Relaxed structures from a DFT study of a Si vacancy near the interface of SiO2 on the polar faces of 4H-SiC

They can include metastable forms and reference structures, such as a clean host or a free molecule. Learned potentials proposed many of the starting structures, and made any amorphous part.

A periodic cell (C91H8O63Si119, charge -1, net moment 1 μB), relaxed in r2SCAN:
281
Lattice="11.0972 0 0 -0.4268 11.089 0 -0.8096 0.6209 25.9901" pbc="T T T"
C 4.124 4.669 0.528
C 3.181 7.632 0.636
C 7.964 1.067 0.742
C 4.935 1.647 0.675
C 1.092 5.218 0.669
C 0.128 8.268 0.727
C 10.821 0.087 0.801
C 1.903 2.354 0.78
C 7.072 3.916 0.819
C 6.303 6.984 0.847
C 8.163 8.901 0.842
C 5.282 9.847 0.803
C 2.296 10.547 0.762
C 10.034 3.043 0.854
Si 10.751 6.441 0.971
O 9.187 5.822 1.095
Si 2.78 5.854 1.183
Si 3.638 2.915 1.25
Si 5.807 5.184 1.338
Si 1.849 8.79 1.325
Si 7.004 10.347 1.299
Si 1.447 0.644 1.397
Si 6.601 2.197 1.369
Si 0.639 3.568 1.396
Si 4.869 8.121 1.369
Si 9.94 9.445 1.399
Si 4.007 11.055 1.378
Si 9.631 1.363 1.519
Si 8.764 4.297 1.457
C 7.484 7.697 1.564
C 2.748 5.852 3.13
C -0.253 6.556 3.128
C 7.797 7.389 3.063
C 3.612 2.909 3.178
C 5.714 5.127 3.216
C 4.843 8.097 3.241
C 1.871 8.804 3.215
C 7.005 10.344 3.212
C 1.452 0.669 3.275
C 6.577 2.162 3.255
C 0.617 3.611 3.273
C 8.714 4.333 3.305
C 9.982 9.524 3.263
C 4.007 11.046 3.255
C 9.585 1.387 3.354
Si 2.329 4.139 3.821
Si 10.437 4.876 3.845
Si 7.432 5.632 3.795
Si 4.427 6.36 3.829
Si 1.428 7.059 3.779
Si 9.562 7.771 3.769
Si 6.558 8.602 3.827
Si 6.143 0.447 3.872
Si 3.164 1.19 3.862
Si 0.195 1.904 3.924
Si 8.281 2.631 3.915
Si 5.299 3.402 3.851
Si 3.565 9.313 3.864
Si 0.595 10.022 3.872
Si 8.707 10.752 3.902
C 2.33 4.135 5.737
C 10.431 4.859 5.749
C 7.428 5.628 5.712
C 4.433 6.358 5.733
C 1.461 7.078 5.713
C 9.551 7.803 5.707
C 6.567 8.581 5.736
C 6.145 0.429 5.767
C 3.164 1.185 5.768
C 0.183 1.904 5.802
C 8.277 2.635 5.791
C 5.299 3.394 5.753
C 3.578 9.314 5.763
C 0.6 10.035 5.771
C 8.703 10.761 5.785
Si 8.714 4.38 6.346
Si 5.718 5.131 6.345
Si -0.244 6.587 6.336
Si 7.849 7.344 6.341
Si 1.461 0.674 6.4
Si 9.562 1.401 6.389
Si 6.567 2.148 6.386
Si 3.596 2.906 6.386
Si 0.621 3.642 6.369
Si 2.735 5.86 6.364
Si 4.863 8.081 6.365
Si 1.879 8.796 6.373
Si 9.986 9.524 6.37
Si 6.994 10.288 6.395
Si 4.013 11.035 6.392
C 8.714 4.373 8.239
C 5.715 5.126 8.239
C -0.233 6.595 8.231
C 7.848 7.346 8.229
C 1.462 0.678 8.295
C 9.561 1.4 8.265
C 6.563 2.138 8.271
C 3.597 2.897 8.29
C 0.627 3.64 8.256
C 2.74 5.856 8.274
C 4.869 8.077 8.268
C 1.888 8.804 8.276
C 9.993 9.538 8.271
C 6.997 10.291 8.292
C 4.016 11.031 8.294
Si 10.022 3.12 8.845
Si 6.979 3.872 8.834
Si 9.147 6.127 8.818
Si 7.858 0.928 8.918
Si 4.865 1.663 8.942
Si 1.892 2.413 8.921
Si 4.018 4.624 8.909
Si 1.033 5.361 8.899
Si 6.151 6.845 8.882
Si 3.171 7.577 8.912
Si 0.18 8.308 8.893
Si 8.282 9.056 8.898
Si 5.292 9.795 8.923
Si 2.314 10.53 8.915
Si -0.681 11.271 8.903
C 10.036 3.106 10.713
C 6.972 3.861 10.691
C 9.148 6.13 10.675
C 7.864 0.932 10.833
C 1.893 2.42 10.834
C 4.025 4.622 10.824
C 1.037 5.354 10.819
C 6.153 6.842 10.787
C 3.179 7.579 10.825
C 0.18 8.305 10.793
C 8.283 9.055 10.801
C 5.296 9.795 10.833
C 2.314 10.533 10.81
C -0.682 11.282 10.803
C 4.866 1.661 10.875
Si 8.719 4.366 11.106
Si 1.458 0.685 11.413
Si 5.758 5.104 11.391
Si -0.271 6.572 11.398
Si 7.869 7.31 11.39
Si 1.883 8.808 11.424
Si 10.001 9.552 11.401
Si 7.008 10.289 11.446
Si 9.574 1.435 11.455
Si 6.592 2.175 11.454
Si 3.587 2.913 11.501
Si 0.59 3.633 11.457
Si 2.75 5.855 11.455
Si 4.888 8.07 11.466
Si 4.009 11.008 11.485
C 8.727 4.349 12.833
C 1.466 0.687 13.275
C 5.803 5.09 13.276
C -0.296 6.543 13.306
C 7.89 7.28 13.292
C 1.868 8.805 13.304
C 10.006 9.567 13.276
C 7.011 10.287 13.339
C 9.573 1.46 13.443
C 6.609 2.186 13.391
C 0.553 3.635 13.419
C 2.772 5.868 13.367
C 4.909 8.063 13.415
C 4.011 10.99 13.415
C 3.572 2.931 13.469
Si 7.624 5.448 13.807
Si 8.345 2.888 13.891
Si 10.184 4.802 13.861
Si 4.543 6.307 13.931
Si 1.409 7.081 13.906
Si 9.585 7.823 13.857
Si 0.608 10.054 13.896
Si 8.72 10.784 13.944
Si 6.163 0.438 13.975
Si 3.153 1.158 13.969
Si 0.215 1.883 14.004
Si 5.337 3.422 13.969
Si 2.237 4.205 14.05
Si 6.652 8.534 13.974
Si 3.547 9.224 14.043
C 8.707 4.416 15.16
H 1.251 7.152 15.354
O 9.53 7.95 15.49
O 0.666 10.222 15.545
O 6.077 0.448 15.595
O 2.951 1.042 15.603
O 5.505 3.631 15.604
O 4.785 6.171 15.563
O 6.98 8.568 15.611
O 8.726 10.522 15.58
O 0.421 1.667 15.669
O 1.99 4.488 15.67
O 3.327 8.948 15.666
Si 8.479 9.009 16.148
Si 1.528 0.555 16.233
H 8.686 4.454 16.246
Si 5.184 4.921 16.53
H 10.383 1.738 17.123
Si 2.396 5.136 17.109
O 2.44 6.754 17.11
Si 3.085 8.248 17.126
Si 6.229 0.741 17.162
O 7.445 1.78 17.371
O 3.879 4.577 17.42
O 6.278 5.286 17.659
O 8.755 8.947 17.715
O 4.881 1.434 17.752
O 4.55 8.172 17.797
O 1.232 11.511 17.832
O 6.09 10.393 17.869
O 10.01 1.506 17.985
O 2.103 9.114 18.081
O 1.499 4.576 18.332
Si 8.61 2.14 18.437
O 8.735 3.764 18.553
O 8.958 6.477 18.736
Si 5.586 9.06 18.651
Si 8.404 7.987 18.966
Si 1.488 10.337 18.951
Si 4.554 2.206 19.145
O 6.789 8.066 19.072
O 2.988 2.579 19.257
Si 5.887 5.035 19.256
O 5.485 3.48 19.398
Si 8.713 5.068 19.522
O 0.066 10.039 19.645
Si 1.89 3.69 19.653
H 4.838 5.932 19.728
O 8.178 1.442 19.835
O 4.852 9.558 19.985
O 7.226 5.219 20.148
O 0.529 2.998 20.197
O 2.514 10.68 20.18
O 4.979 1.168 20.3
O 9.071 8.599 20.291
O 9.807 4.859 20.681
Si 4.069 10.771 20.688
Si -0.969 9.691 20.842
O 2.489 4.619 20.861
Si 8.695 1.155 21.34
Si -0.485 3.605 21.329
O 9.285 10.975 21.362
O 1.161 6.692 21.718
O 9.558 2.469 21.769
O -0.137 9.02 22.055
Si 1.732 5.238 22.171
O 4.536 10.666 22.232
O 7.378 0.901 22.275
O 0.485 4.214 22.49
Si 0.314 7.63 22.743
Si 5.647 11.466 23.125
O 10.127 6.785 23.228
O 2.667 5.495 23.464
O 5.245 1.493 23.92
O 1.308 7.904 23.996
O 4.208 3.7 24.265
O 8.884 4.637 24.277
O 2.404 10.141 24.348
O 6.155 10.502 24.307
O -0.017 11.283 24.349
O 2.638 1.602 24.384
O 9.765 2.093 24.372
O 5.139 6.022 24.427
O 6.868 8.116 24.395
O 4.077 8.255 24.383
O 8.679 10.404 24.47
Si 3.743 5.178 24.643
Si 9.84 6.041 24.675
Si 4.099 2.202 24.79
Si 2.535 8.587 24.791
Si 5.441 7.529 24.95
Si 7.332 9.6 24.95
Si 1.494 11.337 24.914
Si 9.62 11.679 24.942
Si 8.822 3.227 25.099
O 0.238 5.423 25.23
O 7.456 2.205 25.345
H -0.672 9.052 25.633
H 1 3.01 25.678
H 6.304 4.527 25.717
H 4.441 10.477 25.702

A periodic cell (C91H8O63Si119, charge -1, net moment 1 μB), relaxed in r2SCAN:
281
Lattice="11.0972 0 0 -0.4268 11.089 0 -0.8096 0.6209 25.9901" pbc="T T T"
C 4.111 4.666 0.524
C 3.171 7.637 0.637
C 7.95 1.051 0.742
C 4.937 1.656 0.669
C 1.004 5.283 0.716
C 10.821 0.064 0.794
C 1.901 2.367 0.763
C 10.034 3.025 0.793
C 7.092 3.942 0.8
C 6.277 6.965 0.837
C 0.114 8.221 0.797
C 8.163 8.911 0.839
C 5.272 9.852 0.785
C 2.293 10.547 0.762
O 9.391 5.806 0.952
Si 3.641 2.917 1.248
Si 2.774 5.868 1.168
Si 5.808 5.199 1.333
Si 1.861 8.789 1.334
Si 6.996 10.31 1.309
Si 1.441 0.643 1.389
Si 6.614 2.207 1.36
Si 0.623 3.565 1.375
Si 8.803 4.314 1.406
Si -0.255 6.498 1.402
Si 4.915 8.124 1.377
Si 9.91 9.432 1.405
Si 4.013 11.056 1.375
Si 9.621 1.345 1.501
C 7.322 7.842 1.659
C 2.743 5.849 3.125
C 7.83 7.357 3.103
C 6.58 2.171 3.244
C 3.612 2.911 3.173
C 5.722 5.128 3.212
C 4.822 8.09 3.244
C 1.874 8.811 3.226
C 7.01 10.361 3.214
C 1.453 0.671 3.267
C 9.59 1.391 3.337
C 0.615 3.612 3.259
C 8.733 4.349 3.263
C -0.24 6.565 3.255
C 9.977 9.521 3.272
C 4.011 11.05 3.252
Si 6.572 8.585 3.715
Si 5.304 3.407 3.845
Si 2.332 4.137 3.818
Si 7.444 5.639 3.797
Si 4.432 6.363 3.825
Si 1.474 7.076 3.83
Si 9.53 7.791 3.827
Si 6.151 0.449 3.868
Si 3.167 1.191 3.859
Si 0.196 1.901 3.916
Si 8.286 2.639 3.889
Si 10.435 4.847 3.885
Si 3.575 9.316 3.868
Si 0.592 10.025 3.875
Si 8.7 10.758 3.901
C 5.299 3.396 5.748
C 2.328 4.138 5.735
C 7.433 5.625 5.714
C 4.436 6.357 5.732
C 1.47 7.083 5.737
C 9.552 7.81 5.736
C 6.563 8.587 5.712
C 6.146 0.436 5.763
C 3.164 1.188 5.765
C 0.184 1.908 5.796
C 8.281 2.644 5.774
C 10.431 4.857 5.766
C 3.58 9.321 5.766
C 0.601 10.039 5.774
C 8.704 10.767 5.784
Si 5.721 5.132 6.343
Si 7.832 7.356 6.337
Si 1.463 0.678 6.4
Si 9.561 1.405 6.383
Si 6.569 2.151 6.377
Si 3.599 2.908 6.384
Si 0.626 3.639 6.376
Si 8.709 4.382 6.355
Si 2.746 5.859 6.374
Si -0.243 6.592 6.352
Si 4.877 8.088 6.354
Si 1.886 8.808 6.383
Si 9.986 9.535 6.38
Si 6.989 10.279 6.381
Si 4.017 11.039 6.39
C 8.714 4.374 8.243
C 5.716 5.127 8.239
C -0.231 6.597 8.24
C 7.846 7.348 8.231
C 1.463 0.682 8.295
C 9.562 1.405 8.261
C 6.567 2.142 8.266
C 3.599 2.9 8.289
C 0.629 3.641 8.26
C 2.743 5.856 8.28
C 4.869 8.079 8.266
C 1.889 8.809 8.282
C 9.994 9.544 8.277
C 6.998 10.295 8.288
C 4.018 11.035 8.293
Si 10.023 3.121 8.847
Si 6.979 3.874 8.835
Si 9.144 6.131 8.82
Si 7.859 0.929 8.914
Si 4.869 1.665 8.939
Si 1.895 2.414 8.923
Si 4.021 4.625 8.911
Si 1.036 5.362 8.905
Si 6.15 6.848 8.882
Si 3.175 7.58 8.913
Si 0.181 8.313 8.898
Si 8.279 9.059 8.897
Si 5.295 9.796 8.919
Si 2.316 10.534 8.916
Si -0.68 11.276 8.904
C 10.037 3.108 10.715
C 6.973 3.862 10.692
C 9.149 6.132 10.677
C 7.865 0.935 10.832
C 1.894 2.421 10.836
C 4.026 4.623 10.827
C 1.038 5.356 10.823
C 6.153 6.843 10.788
C 3.179 7.58 10.827
C 0.18 8.307 10.796
C 8.283 9.057 10.801
C 5.297 9.796 10.832
C 2.314 10.536 10.811
C -0.681 11.285 10.804
C 4.867 1.663 10.874
Si 8.719 4.368 11.107
Si 1.459 0.687 11.415
Si 5.759 5.106 11.392
Si -0.271 6.574 11.4
Si 7.869 7.312 11.39
Si 1.884 8.81 11.424
Si 10 9.554 11.401
Si 7.009 10.291 11.444
Si 9.574 1.437 11.455
Si 6.594 2.177 11.453
Si 3.589 2.914 11.501
Si 0.591 3.634 11.459
Si 2.751 5.856 11.457
Si 4.889 8.072 11.466
Si 4.01 11.01 11.484
C 8.728 4.35 12.834
C 1.466 0.688 13.276
C 5.804 5.091 13.278
C -0.296 6.544 13.307
C 7.89 7.282 13.293
C 1.868 8.807 13.305
C 10.006 9.569 13.277
C 7.012 10.289 13.338
C 9.574 1.462 13.444
C 6.609 2.187 13.391
C 0.554 3.637 13.422
C 2.772 5.869 13.37
C 4.909 8.064 13.416
C 4.011 10.991 13.413
C 3.572 2.932 13.47
Si 7.625 5.449 13.808
Si 8.345 2.89 13.891
Si 10.184 4.804 13.862
Si 4.544 6.308 13.932
Si 1.41 7.083 13.907
Si 9.586 7.825 13.856
Si 0.608 10.055 13.896
Si 8.719 10.786 13.944
Si 6.163 0.438 13.973
Si 3.154 1.159 13.969
Si 0.215 1.884 14.005
Si 5.338 3.422 13.969
Si 6.652 8.536 13.973
Si 3.548 9.225 14.042
Si 2.237 4.205 14.053
C 8.707 4.417 15.161
H 1.25 7.154 15.355
O 9.53 7.952 15.49
O 0.667 10.222 15.546
O 6.072 0.442 15.593
O 2.953 1.042 15.603
O 5.505 3.63 15.605
O 4.786 6.171 15.566
O 6.98 8.569 15.61
O 8.725 10.524 15.58
O 0.421 1.668 15.671
O 1.991 4.485 15.676
O 3.326 8.948 15.665
Si 8.478 9.011 16.146
Si 1.529 0.556 16.233
H 8.686 4.457 16.247
Si 5.185 4.92 16.531
H 10.385 1.733 17.122
Si 2.398 5.135 17.113
O 2.438 6.753 17.111
Si 3.085 8.246 17.123
Si 6.229 0.735 17.158
O 7.448 1.772 17.36
O 3.881 4.576 17.423
O 6.279 5.282 17.661
O 8.753 8.946 17.713
O 4.884 1.43 17.753
O 4.551 8.165 17.792
O 1.235 11.511 17.832
O 6.09 10.388 17.867
O 10.012 1.504 17.985
O 2.105 9.112 18.08
O 1.507 4.579 18.344
Si 8.607 2.132 18.43
O 8.729 3.756 18.549
Si 5.585 9.055 18.646
O 8.956 6.47 18.726
Si 1.489 10.335 18.949
Si 8.402 7.981 18.959
Si 4.559 2.199 19.147
O 6.787 8.06 19.069
O 2.994 2.576 19.26
Si 5.887 5.03 19.256
O 5.489 3.474 19.402
Si 8.709 5.063 19.512
O 0.065 10.035 19.639
Si 1.897 3.684 19.659
H 4.837 5.925 19.732
O 8.17 1.43 19.825
O 4.848 9.55 19.979
O 7.227 5.217 20.148
O 0.535 2.991 20.198
O 2.512 10.675 20.181
O 4.979 1.16 20.302
O 9.071 8.588 20.285
O 9.806 4.853 20.67
Si 4.068 10.762 20.688
Si -0.973 9.686 20.831
O 2.489 4.601 20.883
Si 8.686 1.145 21.331
Si -0.493 3.594 21.317
O 9.279 10.966 21.353
O 1.166 6.682 21.719
O 9.55 2.46 21.752
O -0.14 9.014 22.044
Si 1.721 5.223 22.18
O 4.538 10.651 22.23
O 7.373 0.897 22.269
O 0.459 4.212 22.493
Si 0.309 7.625 22.727
O 10.082 6.766 23.125
Si 5.646 11.453 23.125
O 2.606 5.472 23.509
O 5.234 1.482 23.909
O 1.267 7.901 24.001
O 8.849 4.466 24.105
O 4.191 3.689 24.249
O 9.756 2.007 24.342
O 2.408 10.123 24.339
O 6.168 10.497 24.302
O -0.008 11.227 24.348
O 2.631 1.588 24.386
Si 9.591 5.935 24.442
O 5.127 6.004 24.397
O 6.842 8.102 24.397
O 4.047 8.215 24.375
O 8.693 10.336 24.458
Si 3.737 5.166 24.644
Si 4.095 2.192 24.785
Si 2.516 8.571 24.796
Si 1.5 11.315 24.913
Si 9.626 11.607 24.936
Si 5.42 7.507 24.957
Si 7.324 9.577 24.964
Si 8.802 3.126 25.057
O 7.432 2.168 25.326
O -0.071 5.707 25.27
H 1.01 3.001 25.658
H 6.297 4.542 25.696
H -0.706 8.842 25.69
H 4.424 10.495 25.685

A periodic cell (C91H8O63Si119, charge -1, net moment 1 μB), relaxed in r2SCAN:
281
Lattice="11.0972 0 0 -0.4268 11.089 0 -0.8096 0.6209 25.9901" pbc="T T T"
C 4.12 4.663 0.522
C 3.175 7.616 0.645
C 7.983 1.049 0.714
C 4.969 1.662 0.654
C 10.079 3.029 0.714
C 1.01 5.259 0.715
C 10.838 0.046 0.781
C 1.931 2.346 0.758
C 7.148 3.982 0.77
C 6.307 6.974 0.822
C 0.098 8.164 0.821
C 8.168 8.877 0.824
C 5.293 9.838 0.792
C 2.311 10.522 0.764
Si 8.966 4.599 1.129
Si 3.661 2.909 1.239
Si 2.76 5.846 1.167
Si 6.666 2.25 1.328
Si 5.831 5.177 1.316
Si 1.845 8.761 1.339
Si 7.017 10.34 1.284
Si 1.46 0.628 1.377
Si 0.641 3.545 1.355
Si 4.877 8.113 1.354
Si 9.935 9.415 1.403
Si 4.031 11.059 1.366
Si 9.651 1.382 1.472
Si 10.747 6.394 1.466
C 7.548 7.631 1.521
C 2.75 5.85 3.125
C 7.82 7.382 3.051
C 6.605 2.18 3.217
C 3.627 2.912 3.165
C 0.624 3.614 3.247
C 8.754 4.393 3.194
C 5.732 5.13 3.197
C 4.86 8.097 3.229
C 1.888 8.807 3.229
C 7.022 10.343 3.196
C 4.03 11.055 3.243
C 1.468 0.67 3.259
C 9.604 1.407 3.311
C -0.219 6.574 3.318
C 9.991 9.528 3.269
Si 6.17 0.464 3.847
Si 3.18 1.194 3.849
Si 8.313 2.693 3.833
Si 5.321 3.407 3.828
Si 2.338 4.136 3.81
Si 7.465 5.622 3.764
Si 4.446 6.356 3.813
Si 1.483 7.075 3.843
Si 9.553 7.802 3.829
Si 6.575 8.6 3.817
Si 0.209 1.908 3.902
Si 10.428 4.848 3.875
Si 3.589 9.324 3.857
Si 0.609 10.029 3.873
Si 8.72 10.775 3.883
C 6.164 0.441 5.747
C 8.297 2.654 5.744
C 5.314 3.399 5.735
C 2.342 4.139 5.73
C 7.448 5.633 5.696
C 4.449 6.361 5.723
C 1.493 7.088 5.749
C 9.56 7.816 5.736
C 6.583 8.586 5.727
C 3.179 1.189 5.757
C 0.199 1.909 5.785
C 10.446 4.855 5.766
C 3.598 9.323 5.757
C 0.615 10.04 5.772
C 8.718 10.776 5.769
Si 8.725 4.383 6.339
Si 5.738 5.135 6.331
Si -0.226 6.589 6.344
Si 7.855 7.345 6.344
Si 1.476 0.681 6.393
Si 9.572 1.418 6.366
Si 6.591 2.16 6.359
Si 3.613 2.911 6.375
Si 0.637 3.641 6.37
Si 2.759 5.859 6.373
Si 4.879 8.085 6.357
Si 1.901 8.81 6.384
Si 9.998 9.542 6.375
Si 7.01 10.298 6.38
Si 4.033 11.045 6.38
C 9.573 1.41 8.249
C 8.725 4.378 8.235
C 5.729 5.13 8.229
C -0.219 6.6 8.235
C 7.857 7.35 8.23
C 1.476 0.686 8.289
C 6.581 2.146 8.253
C 3.612 2.902 8.282
C 0.642 3.643 8.256
C 2.757 5.857 8.278
C 4.882 8.082 8.262
C 1.903 8.814 8.28
C 10.005 9.549 8.271
C 7.01 10.298 8.281
C 4.032 11.038 8.284
Si 10.034 3.126 8.839
Si 6.992 3.877 8.827
Si 9.157 6.131 8.815
Si 7.872 0.936 8.906
Si 4.883 1.669 8.93
Si 1.907 2.417 8.918
Si 4.035 4.626 8.907
Si 1.048 5.364 8.899
Si 6.161 6.848 8.879
Si 3.185 7.582 8.911
Si 0.192 8.317 8.892
Si 8.291 9.062 8.893
Si 5.306 9.801 8.915
Si 2.328 10.54 8.912
Si -0.669 11.282 8.897
C 10.047 3.111 10.709
C 6.982 3.865 10.685
C 9.158 6.135 10.672
C 7.875 0.938 10.825
C 1.905 2.424 10.832
C 4.036 4.624 10.823
C 1.048 5.359 10.818
C 6.162 6.845 10.784
C 3.189 7.583 10.824
C 0.189 8.311 10.79
C 8.292 9.061 10.796
C 5.306 9.8 10.828
C 2.324 10.54 10.807
C -0.671 11.289 10.797
C 4.878 1.666 10.868
Si 8.729 4.371 11.102
Si 1.468 0.69 11.412
Si 6.603 2.18 11.448
Si 5.768 5.108 11.389
Si -0.261 6.576 11.394
Si 7.878 7.314 11.386
Si 1.893 8.814 11.42
Si 10.009 9.558 11.396
Si 7.017 10.295 11.442
Si 9.584 1.441 11.45
Si 3.599 2.916 11.499
Si 0.6 3.636 11.454
Si 2.761 5.858 11.453
Si 4.898 8.075 11.463
Si 4.019 11.014 11.481
C 8.736 4.353 12.83
C 1.472 0.69 13.275
C 5.812 5.093 13.275
C -0.288 6.547 13.301
C 7.897 7.285 13.287
C 1.875 8.81 13.301
C 10.013 9.572 13.271
C 7.017 10.294 13.338
C 9.581 1.465 13.44
C 6.617 2.191 13.387
C 0.561 3.638 13.418
C 2.78 5.871 13.366
C 4.916 8.067 13.414
C 4.016 10.994 13.411
C 3.58 2.933 13.47
Si 7.633 5.452 13.803
Si 8.352 2.893 13.887
Si 10.192 4.807 13.857
Si 4.551 6.311 13.93
Si 1.417 7.085 13.901
Si 9.593 7.827 13.85
Si 0.614 10.057 13.894
Si 8.726 10.789 13.94
Si 6.166 0.444 13.974
Si 3.158 1.159 13.974
Si 0.221 1.886 14.005
Si 5.345 3.425 13.968
Si 2.244 4.207 14.049
Si 6.659 8.539 13.97
Si 3.553 9.229 14.041
C 8.715 4.421 15.156
H 1.256 7.156 15.349
O 9.538 7.955 15.483
O 0.666 10.22 15.544
O 6.055 0.463 15.594
O 2.95 1.036 15.61
O 5.511 3.633 15.603
O 4.792 6.173 15.563
O 6.987 8.572 15.606
O 8.732 10.526 15.576
O 0.423 1.666 15.672
O 1.993 4.488 15.671
O 3.326 8.955 15.664
Si 8.487 9.012 16.142
Si 1.524 0.55 16.241
H 8.694 4.461 16.243
Si 5.188 4.922 16.53
H 10.374 1.739 17.127
Si 2.4 5.139 17.108
O 2.445 6.756 17.101
Si 3.078 8.254 17.123
Si 6.212 0.754 17.161
O 7.432 1.795 17.353
O 3.882 4.576 17.419
O 6.28 5.286 17.662
O 8.764 8.942 17.708
O 4.869 1.443 17.775
O 4.54 8.185 17.8
O 1.213 11.497 17.845
O 6.085 10.403 17.857
O 9.993 1.502 17.984
O 2.087 9.106 18.081
O 1.502 4.594 18.338
Si 8.591 2.133 18.433
O 8.725 3.754 18.578
Si 5.586 9.07 18.642
O 8.957 6.462 18.724
Si 8.399 7.974 18.948
O 6.784 8.061 19.043
Si 1.48 10.323 18.967
Si 4.551 2.219 19.171
O 2.994 2.627 19.309
Si 5.886 5.041 19.259
O 5.499 3.483 19.412
Si 8.707 5.067 19.532
Si 1.877 3.73 19.677
H 4.829 5.931 19.725
O 0.082 10.001 19.702
O 8.138 1.407 19.809
O 4.874 9.571 19.987
O 0.521 3.017 20.201
O 7.221 5.239 20.155
O 2.524 10.669 20.179
O 4.966 1.177 20.326
O 9.054 8.573 20.28
O 9.793 4.864 20.705
Si 4.075 10.769 20.698
O 2.415 4.696 20.892
Si -1.002 9.662 20.861
Si 8.665 1.133 21.314
Si -0.513 3.588 21.334
O 9.249 10.954 21.343
O 9.53 2.443 21.717
O 0.937 6.648 21.846
O -0.265 8.988 22.13
Si 1.643 5.239 22.228
O 4.539 10.649 22.243
O 7.359 0.897 22.259
O 0.447 4.154 22.532
Si 0.127 7.612 22.872
Si 5.641 11.473 23.128
O 9.861 6.859 23.378
O 2.575 5.526 23.519
O 5.232 1.517 23.888
O 9.008 4.282 23.935
O 1.174 7.913 24.077
O 4.109 3.688 24.212
O 9.784 1.883 24.28
O 6.779 8.143 24.315
O 2.442 10.095 24.343
O 6.177 10.556 24.333
O 2.63 1.554 24.386
O 5.121 5.983 24.385
O 4.007 8.162 24.373
O 0.019 11.123 24.354
Si 9.516 5.746 24.525
O 8.712 10.258 24.452
Si 3.713 5.173 24.637
Si 4.08 2.198 24.772
Si 2.484 8.542 24.798
Si 5.411 7.492 24.919
Si 7.31 9.568 24.931
Si 1.52 11.275 24.916
Si 9.655 11.521 24.927
Si 8.871 3.037 24.991
O 7.476 2.112 25.296
O -0.097 5.674 25.276
O 8.32 6.106 25.536
H 1.035 2.983 25.653
H 6.281 4.579 25.668
H -0.736 8.764 25.716
H 4.45 10.465 25.691
